Relaxed surfaces of ZnGa2Ni3 (P-3m1)

Miller indices refer to the conventional cell with roughly a = 4.0 Å, c = 5.0 Å. A slab's termination, or an adsorbate's site, needn't be the most stable one. Unless it was free, the lattice is the bulk crystal's, which may come from another functional.

A (10-12) slab (10 Ga, 15 Ni and 5 Zn atoms), relaxed in r2SCAN:
30
Lattice="4.0543 0 0 0 8.6057 0 0 0 22.2006" pbc="T T F"
Ga 0 0.019 6.942
Zn 0 2.88 6.942
Ga 0 5.739 6.855
Ni 2.027 7.157 7.145
Ni 2.027 1.36 7.156
Ni 2.027 4.426 7.194
Ga 2.027 2.853 9.004
Ni 0 1.466 9.125
Ni 0 4.312 9.082
Ga 2.027 5.802 9.136
Ni 0 7.169 9.054
Zn 2.027 8.599 9.109
Ni 2.027 4.282 11.026
Ni 2.027 1.448 11.1
Ga 0 2.911 11.131
Zn 0 5.751 11.1
Ga 0 8.591 11.07
Ni 2.027 7.22 11.174
Ni 0 1.431 13.076
Zn 2.027 2.903 13.092
Ni 0 4.333 13.147
Ga 2.027 5.7 13.065
Ni 0 7.19 13.118
Ga 2.027 0.044 13.196
Ni 2.027 1.536 15.044
Ni 2.027 7.075 15.007
Ni 2.027 4.345 15.056
Zn 0 0.016 15.258
Ga 0 2.877 15.258
Ga 0 5.763 15.345

A (10-12) slab with H added as an adsorbate (20 Ga, 1 H, 30 Ni and 10 Zn atoms), relaxed in r2SCAN with the first 36 atoms held:
61
Lattice="8.1086 0 0 0 8.6057 0 0 0 22.2006" pbc="T T F"
Ga 0 5.739 5.605
Ga 4.054 5.739 5.605
Ga 0 0.019 5.692
Ga 4.054 0.019 5.692
Zn 0 2.88 5.692
Zn 4.054 2.88 5.692
Ni 2.027 1.36 5.906
Ni 6.081 1.36 5.906
Ni 2.027 4.426 5.944
Ni 6.081 4.426 5.944
Ni 2.027 7.157 5.895
Ni 6.081 7.157 5.895
Ga 2.027 2.853 7.754
Ga 6.081 2.853 7.754
Ni 0 4.312 7.832
Ni 4.054 4.312 7.832
Ni 0 7.169 7.804
Ni 4.054 7.169 7.804
Ni 0 1.466 7.875
Ni 4.054 1.466 7.875
Ga 2.027 5.802 7.886
Ga 6.081 5.802 7.886
Zn 2.027 8.599 7.859
Zn 6.081 8.599 7.859
Ni 2.027 4.282 9.776
Ni 6.081 4.282 9.776
Ga 0 8.591 9.82
Ga 4.054 8.591 9.82
Ni 2.027 1.448 9.85
Ni 6.081 1.448 9.85
Ga 0 2.911 9.881
Ga 4.054 2.911 9.881
Zn 0 5.751 9.85
Zn 4.054 5.751 9.85
Ni 2.027 7.22 9.924
Ni 6.081 7.22 9.924
Ni 4.056 1.42 11.83
Ni 8.107 1.42 11.83
Zn 6.081 2.911 11.838
Ga 2.027 5.728 11.85
Ga 6.081 5.692 11.812
Ga 2.027 0.046 11.894
Ga 6.081 0.045 11.948
Zn 2.027 2.879 11.888
Ni 0.015 4.335 11.882
Ni 4.04 4.335 11.882
Ni 0.001 7.202 11.872
Ni 4.054 7.202 11.872
Ni 6.081 1.556 13.795
Ni 6.081 4.343 13.805
Ni 2.027 4.363 13.817
Ni 6.081 7.062 13.757
Ni 2.027 7.199 13.819
Ni 2.027 1.404 13.851
Zn 4.128 0.015 14.032
Zn 8.035 0.015 14.032
Ga 0.016 2.874 13.98
Ga 4.038 2.874 13.98
Ga 0.008 5.769 14.074
Ga 4.046 5.769 14.074
H 2.027 0.004 14.749

A (10-12) slab with H added as an adsorbate (20 Ga, 1 H, 30 Ni and 10 Zn atoms), relaxed in r2SCAN with the first 36 atoms held:
61
Lattice="8.1086 0 0 0 8.6057 0 0 0 22.2006" pbc="T T F"
Ga 0 5.739 5.605
Ga 4.054 5.739 5.605
Ga 0 0.019 5.692
Ga 4.054 0.019 5.692
Zn 0 2.88 5.692
Zn 4.054 2.88 5.692
Ni 2.027 1.36 5.906
Ni 6.081 1.36 5.906
Ni 2.027 4.426 5.944
Ni 6.081 4.426 5.944
Ni 2.027 7.157 5.895
Ni 6.081 7.157 5.895
Ga 2.027 2.853 7.754
Ga 6.081 2.853 7.754
Ni 0 4.312 7.832
Ni 4.054 4.312 7.832
Ni 0 7.169 7.804
Ni 4.054 7.169 7.804
Ni 0 1.466 7.875
Ni 4.054 1.466 7.875
Ga 2.027 5.802 7.886
Ga 6.081 5.802 7.886
Zn 2.027 8.599 7.859
Zn 6.081 8.599 7.859
Ni 2.027 4.282 9.776
Ni 6.081 4.282 9.776
Ga 0 8.591 9.82
Ga 4.054 8.591 9.82
Ni 2.027 1.448 9.85
Ni 6.081 1.448 9.85
Ga 0 2.911 9.881
Ga 4.054 2.911 9.881
Zn 0 5.751 9.85
Zn 4.054 5.751 9.85
Ni 2.027 7.22 9.924
Ni 6.081 7.22 9.924
Ni 4.031 1.427 11.815
Ni 8.108 1.428 11.815
Zn 6.069 2.889 11.846
Ga 2.015 5.692 11.795
Ga 6.066 5.705 11.81
Ga 6.069 0.054 11.928
Zn 2.014 2.914 11.859
Ni 4.042 4.335 11.907
Ni 8.092 4.339 11.903
Ni 4.03 7.182 11.88
Ni 8.105 7.18 11.875
Ga 2.014 0.033 11.982
Ni 6.066 1.504 13.802
Ni 2.01 1.554 13.808
Ni 6.068 4.315 13.805
Ni 2.018 7 13.802
Ni 6.065 7.142 13.76
Ni 2.023 4.385 13.854
Zn 0.002 0.021 14.011
Zn 4.022 0.021 14.015
Ga 4.045 2.863 14.004
Ga 8.09 2.864 13.998
Ga 4.119 5.764 14.041
Ga 8.008 5.767 14.034
H 1.84 5.711 14.83

A (10-12) slab with CH3 added as an adsorbate (1 C, 20 Ga, 3 H, 30 Ni and 10 Zn atoms), relaxed in r2SCAN with the first 36 atoms held:
64
Lattice="8.1086 0 0 0 8.6057 0 0 0 22.2006" pbc="T T F"
Ga 0 5.739 5.605
Ga 4.054 5.739 5.605
Ga 0 0.019 5.692
Ga 4.054 0.019 5.692
Zn 0 2.88 5.692
Zn 4.054 2.88 5.692
Ni 2.027 1.36 5.906
Ni 6.081 1.36 5.906
Ni 2.027 4.426 5.944
Ni 6.081 4.426 5.944
Ni 2.027 7.157 5.895
Ni 6.081 7.157 5.895
Ga 2.027 2.853 7.754
Ga 6.081 2.853 7.754
Ni 0 4.312 7.832
Ni 4.054 4.312 7.832
Ni 0 7.169 7.804
Ni 4.054 7.169 7.804
Ni 0 1.466 7.875
Ni 4.054 1.466 7.875
Ga 2.027 5.802 7.886
Ga 6.081 5.802 7.886
Zn 2.027 8.599 7.859
Zn 6.081 8.599 7.859
Ni 2.027 4.282 9.776
Ni 6.081 4.282 9.776
Ga 0 8.591 9.82
Ga 4.054 8.591 9.82
Ni 2.027 1.448 9.85
Ni 6.081 1.448 9.85
Ga 0 2.911 9.881
Ga 4.054 2.911 9.881
Zn 0 5.751 9.85
Zn 4.054 5.751 9.85
Ni 2.027 7.22 9.924
Ni 6.081 7.22 9.924
Ni 4.058 1.424 11.834
Ni 8.103 1.421 11.821
Zn 6.086 2.924 11.82
Ga 6.087 5.68 11.797
Ga 2.029 0.045 11.928
Ga 6.093 0.043 11.942
Zn 2.034 2.85 11.924
Ni 0.041 4.337 11.865
Ni 4.035 4.337 11.874
Ga 2.037 5.756 11.878
Ni 0.002 7.2 11.869
Ni 4.059 7.195 11.875
Ni 6.127 7.033 13.741
Ni 6.124 1.588 13.771
Ni 6.102 4.339 13.797
Ni 2.055 4.369 13.816
Ni 2.095 1.348 13.941
Ga 0.052 2.889 13.941
Ni 2.088 7.231 13.896
Zn 4.229 0.011 13.966
Zn 8.051 0.02 13.995
Ga 4.069 2.882 13.966
Ga 0.041 5.75 14.043
Ga 4.082 5.759 14.069
C 1.589 0.05 15.572
H 2.119 7.753 15.92
H 2.149 0.909 15.978
H 0.629 0.049 16.104

A (10-12) slab with CH3 added as an adsorbate (1 C, 20 Ga, 3 H, 30 Ni and 10 Zn atoms), relaxed in r2SCAN with the first 36 atoms held:
64
Lattice="8.1086 0 0 0 8.6057 0 0 0 22.2006" pbc="T T F"
Ga 0 5.739 5.605
Ga 4.054 5.739 5.605
Ga 0 0.019 5.692
Ga 4.054 0.019 5.692
Zn 0 2.88 5.692
Zn 4.054 2.88 5.692
Ni 2.027 1.36 5.906
Ni 6.081 1.36 5.906
Ni 2.027 4.426 5.944
Ni 6.081 4.426 5.944
Ni 2.027 7.157 5.895
Ni 6.081 7.157 5.895
Ga 2.027 2.853 7.754
Ga 6.081 2.853 7.754
Ni 0 4.312 7.832
Ni 4.054 4.312 7.832
Ni 0 7.169 7.804
Ni 4.054 7.169 7.804
Ni 0 1.466 7.875
Ni 4.054 1.466 7.875
Ga 2.027 5.802 7.886
Ga 6.081 5.802 7.886
Zn 2.027 8.599 7.859
Zn 6.081 8.599 7.859
Ni 2.027 4.282 9.776
Ni 6.081 4.282 9.776
Ga 0 8.591 9.82
Ga 4.054 8.591 9.82
Ni 2.027 1.448 9.85
Ni 6.081 1.448 9.85
Ga 0 2.911 9.881
Ga 4.054 2.911 9.881
Zn 0 5.751 9.85
Zn 4.054 5.751 9.85
Ni 2.027 7.22 9.924
Ni 6.081 7.22 9.924
Ni 4.058 1.425 11.828
Ni 8.105 1.426 11.829
Zn 6.081 2.916 11.834
Ga 2.026 5.703 11.804
Ga 6.081 5.697 11.814
Ga 6.081 0.034 11.939
Zn 2.027 2.857 11.914
Ni 0.013 4.334 11.881
Ni 4.039 4.335 11.88
Ni 0.007 7.194 11.868
Ni 4.045 7.194 11.869
Ga 2.027 0.063 11.955
Ni 2.023 7.081 13.736
Ni 6.079 1.537 13.774
Ni 2.024 4.387 13.799
Ni 6.078 4.354 13.807
Ni 6.077 7.07 13.764
Ga 4.052 2.886 13.946
Ga 8.106 2.886 13.949
Zn 4.095 0.004 13.993
Zn 8.06 0.003 13.991
Ni 2.024 1.411 14.009
Ga 4.054 5.765 14.091
Ga 8.102 5.765 14.091
C 2.053 0.989 15.949
H 1.196 0.413 16.304
H 2.948 0.469 16.298
H 2.026 1.976 16.413

A (10-12) slab with CH3 added as an adsorbate (1 C, 20 Ga, 3 H, 30 Ni and 10 Zn atoms), relaxed in r2SCAN with the first 36 atoms held:
64
Lattice="8.1086 0 0 0 8.6057 0 0 0 22.2006" pbc="T T F"
Ga 0 5.739 5.605
Ga 4.054 5.739 5.605
Ga 0 0.019 5.692
Ga 4.054 0.019 5.692
Zn 0 2.88 5.692
Zn 4.054 2.88 5.692
Ni 2.027 1.36 5.906
Ni 6.081 1.36 5.906
Ni 2.027 4.426 5.944
Ni 6.081 4.426 5.944
Ni 2.027 7.157 5.895
Ni 6.081 7.157 5.895
Ga 2.027 2.853 7.754
Ga 6.081 2.853 7.754
Ni 0 4.312 7.832
Ni 4.054 4.312 7.832
Ni 0 7.169 7.804
Ni 4.054 7.169 7.804
Ni 0 1.466 7.875
Ni 4.054 1.466 7.875
Ga 2.027 5.802 7.886
Ga 6.081 5.802 7.886
Zn 2.027 8.599 7.859
Zn 6.081 8.599 7.859
Ni 2.027 4.282 9.776
Ni 6.081 4.282 9.776
Ga 0 8.591 9.82
Ga 4.054 8.591 9.82
Ni 2.027 1.448 9.85
Ni 6.081 1.448 9.85
Ga 0 2.911 9.881
Ga 4.054 2.911 9.881
Zn 0 5.751 9.85
Zn 4.054 5.751 9.85
Ni 2.027 7.22 9.924
Ni 6.081 7.22 9.924
Ni 4.026 1.427 11.839
Ni 8.095 1.429 11.823
Zn 6.064 2.898 11.837
Ga 2.017 5.672 11.848
Ga 6.071 5.723 11.81
Ni 0.015 7.19 11.846
Ga 6.067 0.024 11.91
Zn 2.014 2.904 11.856
Ni 4.043 4.345 11.902
Ni 8.093 4.335 11.899
Ni 4.024 7.19 11.854
Ga 2.015 0.075 12.015
Ni 6.104 1.439 13.78
Ni 6.111 4.393 13.797
Ni 2.035 7.048 13.764
Ni 6.082 7.118 13.765
Ni 2.073 1.644 13.92
Ga 4.188 2.878 13.9
Ga 8.035 2.863 13.908
Ni 2.068 4.289 13.91
Zn 4.049 0 14.003
Zn 0.025 8.597 13.981
Ga 0.002 5.791 14.062
Ga 4.076 5.78 14.088
C 1.504 2.858 15.582
H 2.045 3.763 15.907
H 2.075 1.988 15.953
H 0.556 2.856 16.129

A (11-20) slab (10 Ga, 15 Ni and 5 Zn atoms), relaxed in r2SCAN:
30
Lattice="4.9744 0 0 0 7.0223 0 0 0 22.0886" pbc="T T F"
Zn 0 0 6.859
Ga 3.339 2.313 6.859
Ga 1.635 4.709 6.859
Ni 2.487 0 7.134
Ni 0.846 2.388 7.092
Ni 4.128 4.634 7.092
Ga 1.611 1.182 9.011
Ni 4.108 1.167 9.027
Ga 3.364 5.841 9.011
Ni 0.867 5.855 9.027
Zn 0 3.511 9.051
Ni 2.487 3.511 9.059
Zn 0 0 11.044
Ni 2.487 0 11.044
Ni 0.902 2.322 11.044
Ga 3.386 2.337 11.044
Ga 1.589 4.685 11.044
Ni 4.073 4.701 11.044
Zn 0 3.511 13.038
Ni 2.487 3.511 13.029
Ga 1.611 1.182 13.078
Ni 4.108 1.167 13.062
Ga 3.364 5.841 13.078
Ni 0.867 5.855 13.062
Ni 2.487 0 14.955
Ni 0.846 2.388 14.997
Ni 4.128 4.634 14.997
Zn 0 0 15.23
Ga 3.339 2.313 15.23
Ga 1.635 4.709 15.23

A (11-20) slab with H added as an adsorbate (20 Ga, 1 H, 30 Ni and 10 Zn atoms), relaxed in r2SCAN with the first 36 atoms held:
61
Lattice="4.9744 7.0223 0 -4.9744 7.0223 0 0 0 22.0886" pbc="T T F"
Zn 0 0 5.609
Ga -1.635 2.313 5.609
Ga 1.635 4.709 5.609
Zn 0 7.022 5.609
Ga -1.635 9.336 5.609
Ga 1.635 11.731 5.609
Ni 0.846 2.388 5.842
Ni -0.846 4.634 5.842
Ni 0.846 9.41 5.842
Ni -0.846 11.656 5.842
Ni -2.487 7.022 5.884
Ni 2.487 7.022 5.884
Ni -2.487 3.511 7.809
Zn 0 3.511 7.801
Ni 2.487 3.511 7.809
Ga -1.611 5.841 7.761
Ga 3.364 5.841 7.761
Ni -4.108 5.855 7.777
Ni 0.867 5.855 7.777
Ga -3.364 8.204 7.761
Ni -0.867 8.189 7.777
Ga 1.611 8.204 7.761
Ni 4.108 8.189 7.777
Zn 0 10.533 7.801
Zn 0 0 9.794
Ga -1.589 2.337 9.794
Ni 0.902 2.322 9.794
Ni -0.902 4.701 9.794
Ga 1.589 4.685 9.794
Ni -2.487 7.022 9.794
Zn 0 7.022 9.794
Ni 2.487 7.022 9.794
Ni 0.902 9.344 9.794
Ga -1.589 9.36 9.794
Ni -0.902 11.723 9.794
Ga 1.589 11.707 9.794
Zn -0.018 3.529 11.822
Ni 2.471 3.505 11.774
Ga -1.604 5.837 11.799
Ga 3.369 5.839 11.824
Ni -4.085 5.856 11.813
Ni 0.866 5.865 11.8
Ni -0.868 8.174 11.815
Ga 1.618 8.205 11.825
Ni 4.108 8.192 11.809
Zn -0.02 10.529 11.788
Ni 2.476 10.545 11.792
Ga -3.36 8.195 11.876
Ni 2.491 7.01 13.701
Ni 0.819 9.378 13.748
Ni 0.819 2.405 13.77
Ni -0.949 4.676 13.818
Ni -2.456 6.902 13.757
Ni -0.916 11.639 13.754
Ga 1.52 11.672 13.944
Ga 1.59 4.712 13.968
Zn 0.044 7.04 13.99
Ga -1.667 9.306 13.96
Ga 3.323 9.324 13.98
Zn -0.004 14.032 13.964
H -1.405 6.009 14.716

A (11-20) slab with H added as an adsorbate (20 Ga, 1 H, 30 Ni and 10 Zn atoms), relaxed in r2SCAN with the first 36 atoms held:
61
Lattice="4.9744 7.0223 0 -4.9744 7.0223 0 0 0 22.0886" pbc="T T F"
Zn 0 0 5.609
Ga -1.635 2.313 5.609
Ga 1.635 4.709 5.609
Zn 0 7.022 5.609
Ga -1.635 9.336 5.609
Ga 1.635 11.731 5.609
Ni 0.846 2.388 5.842
Ni -0.846 4.634 5.842
Ni 0.846 9.41 5.842
Ni -0.846 11.656 5.842
Ni -2.487 7.022 5.884
Ni 2.487 7.022 5.884
Ni -2.487 3.511 7.809
Zn 0 3.511 7.801
Ni 2.487 3.511 7.809
Ga -1.611 5.841 7.761
Ga 3.364 5.841 7.761
Ni -4.108 5.855 7.777
Ni 0.867 5.855 7.777
Ga -3.364 8.204 7.761
Ni -0.867 8.189 7.777
Ga 1.611 8.204 7.761
Ni 4.108 8.189 7.777
Zn 0 10.533 7.801
Zn 0 0 9.794
Ga -1.589 2.337 9.794
Ni 0.902 2.322 9.794
Ni -0.902 4.701 9.794
Ga 1.589 4.685 9.794
Ni -2.487 7.022 9.794
Zn 0 7.022 9.794
Ni 2.487 7.022 9.794
Ni 0.902 9.344 9.794
Ga -1.589 9.36 9.794
Ni -0.902 11.723 9.794
Ga 1.589 11.707 9.794
Ni -2.486 3.51 11.782
Zn 0 3.511 11.775
Ni 2.486 3.512 11.782
Ga -1.606 5.837 11.839
Ga 3.366 5.842 11.832
Ni -4.09 5.867 11.82
Ni 0.868 5.853 11.818
Ga -3.368 8.208 11.839
Ni -0.885 8.177 11.82
Ga 1.609 8.202 11.832
Ni 4.106 8.192 11.818
Zn 0 10.533 11.782
Ni 0.831 2.42 13.743
Ni -0.831 4.603 13.743
Ni 2.487 7.022 13.714
Ni -2.487 7.022 13.777
Ni 0.847 9.413 13.75
Ni -0.847 11.654 13.75
Ga 1.641 4.718 13.997
Zn 0.003 7.024 13.982
Zn 4.972 7.02 13.982
Ga -1.631 9.342 13.957
Ga 3.333 9.326 13.997
Ga 1.631 11.725 13.957
H -2.487 7.022 15.249

A (11-20) slab with CH3 added as an adsorbate (1 C, 20 Ga, 3 H, 30 Ni and 10 Zn atoms), relaxed in r2SCAN with the first 36 atoms held:
64
Lattice="4.9744 7.0223 0 -4.9744 7.0223 0 0 0 22.0886" pbc="T T F"
Zn 0 0 5.609
Ga -1.635 2.313 5.609
Ga 1.635 4.709 5.609
Zn 0 7.022 5.609
Ga -1.635 9.336 5.609
Ga 1.635 11.731 5.609
Ni 0.846 2.388 5.842
Ni -0.846 4.634 5.842
Ni 0.846 9.41 5.842
Ni -0.846 11.656 5.842
Ni -2.487 7.022 5.884
Ni 2.487 7.022 5.884
Ni -2.487 3.511 7.809
Zn 0 3.511 7.801
Ni 2.487 3.511 7.809
Ga -1.611 5.841 7.761
Ga 3.364 5.841 7.761
Ni -4.108 5.855 7.777
Ni 0.867 5.855 7.777
Ga -3.364 8.204 7.761
Ni -0.867 8.189 7.777
Ga 1.611 8.204 7.761
Ni 4.108 8.189 7.777
Zn 0 10.533 7.801
Zn 0 0 9.794
Ga -1.589 2.337 9.794
Ni 0.902 2.322 9.794
Ni -0.902 4.701 9.794
Ga 1.589 4.685 9.794
Ni -2.487 7.022 9.794
Zn 0 7.022 9.794
Ni 2.487 7.022 9.794
Ni 0.902 9.344 9.794
Ga -1.589 9.36 9.794
Ni -0.902 11.723 9.794
Ga 1.589 11.707 9.794
Zn -0.041 3.536 11.849
Ni 2.452 3.492 11.764
Ga -1.617 5.829 11.83
Ga 3.356 5.832 11.809
Ni -4.1 5.857 11.813
Ni 0.853 5.859 11.798
Ni -0.874 8.163 11.821
Ga 1.615 8.194 11.811
Ni 4.108 8.183 11.805
Zn -0.035 10.521 11.78
Ni 2.469 10.535 11.796
Ga -3.356 8.171 11.889
Ni 2.466 6.984 13.69
Ni 0.792 9.334 13.732
Ni -0.95 11.642 13.745
Ni 0.798 2.372 13.766
Ni -2.487 6.863 13.83
Ni -1.013 4.673 13.893
Ga 1.571 4.68 13.934
Ga -1.692 9.311 13.928
Ga 1.462 11.624 13.876
Zn 0.018 7.006 13.952
Zn 4.936 6.994 13.959
Ga 3.298 9.294 13.963
C -1.332 6.082 15.524
H -1.3 5.05 15.915
H -2.282 6.513 15.879
H -0.54 6.626 16.055
